Relaxed structures: F-43m LiAlSi(110) on I-42d CuGaS2(110)

3 cells of LiAlSi(110) on 2 of CuGaS2(110), with [1-1-2] along [1-10]; the film is strained by +3.7% and +2.2% in the plane and −1.0% along its normal. The learned potential PET-MAD placed the film on the substrate, for up to three pairs of terminations. DFT then relaxed up to 6 Å on each side of the interface, with the rest of the substrate held and the rest of the film rigid, and the same atoms of each slab alone.

The strained slab of F-43m LiAlSi(110) alone (33 Al, 33 Li and 33 Si atoms), relaxed in r2SCAN+rVV10:
99
Lattice="4.3727 6.0972 0 -8.5019 6.0972 0 0 0 34.56" pbc="T T F"
Li -2.895 4.277 6.646
Li 1.395 4.277 6.647
Li -2.815 10.374 6.646
Si -5.034 5.867 6.939
Si -0.743 5.868 6.94
Si 3.549 5.868 6.94
Al -7.171 7.026 7.424
Al -2.88 7.026 7.425
Al 1.412 7.026 7.425
Si -2.945 2.882 8.98
Si 1.346 2.882 8.98
Al -5.072 4.384 8.986
Al -0.78 4.385 8.986
Si -2.864 8.979 8.98
Al -4.991 10.482 8.986
Li -0.808 1.393 9.099
Li -5.019 7.49 9.099
Li -0.727 7.49 9.099
Li -2.921 4.373 11.087
Li 1.37 4.373 11.087
Si -5.056 5.853 11.087
Si -0.764 5.853 11.087
Si 3.527 5.853 11.087
Al -7.174 7.377 11.076
Al -2.883 7.377 11.076
Al 1.409 7.377 11.076
Li -2.84 10.47 11.087
Li -0.813 1.32 13.144
Si -2.949 2.815 13.142
Si 1.343 2.815 13.142
Al -5.073 4.341 13.143
Al -0.781 4.341 13.143
Li -5.023 7.418 13.144
Li -0.732 7.418 13.144
Si -2.867 8.913 13.142
Al -4.992 10.439 13.143
Li -2.918 4.369 15.212
Li 1.373 4.369 15.212
Si -5.054 5.864 15.211
Si -0.762 5.864 15.211
Si 3.529 5.864 15.211
Al -7.178 7.39 15.211
Al -2.887 7.39 15.211
Al 1.405 7.39 15.211
Li -2.837 10.466 15.212
Li -0.813 1.32 17.281
Si -2.949 2.815 17.28
Si 1.343 2.815 17.28
Al -5.073 4.341 17.28
Al -0.781 4.341 17.28
Li -5.023 7.418 17.281
Li -0.732 7.418 17.281
Si -2.867 8.913 17.28
Al -4.992 10.439 17.28
Li -2.918 4.369 19.35
Li 1.373 4.369 19.35
Si -5.054 5.864 19.348
Si -0.762 5.864 19.348
Si 3.529 5.864 19.348
Al -7.178 7.39 19.349
Al -2.887 7.39 19.349
Al 1.405 7.39 19.349
Li -2.837 10.466 19.35
Li -0.813 1.32 21.418
Si -2.949 2.815 21.417
Si 1.343 2.815 21.417
Al -5.073 4.341 21.417
Al -0.781 4.341 21.417
Li -5.023 7.418 21.418
Li -0.732 7.418 21.418
Si -2.867 8.913 21.417
Al -4.992 10.439 21.417
Li -2.921 4.368 23.468
Li 1.371 4.368 23.468
Si -5.057 5.853 23.457
Si -0.765 5.853 23.457
Si 3.526 5.853 23.457
Al -7.177 7.373 23.485
Al -2.885 7.373 23.485
Al 1.406 7.373 23.485
Li -2.839 10.465 23.468
Li -0.816 1.375 25.475
Li -5.027 7.472 25.475
Li -0.735 7.472 25.475
Si -2.951 2.875 25.561
Si 1.34 2.875 25.561
Al -5.075 4.387 25.575
Al -0.783 4.387 25.575
Si -2.87 8.972 25.561
Al -4.994 10.484 25.575
Al -7.176 6.993 27.11
Al -2.885 6.993 27.11
Al 1.407 6.993 27.11
Si -5.036 5.864 27.617
Si -0.744 5.864 27.617
Si 3.547 5.864 27.617
Li -2.899 4.255 27.895
Li 1.393 4.255 27.895
Li -2.818 10.353 27.895
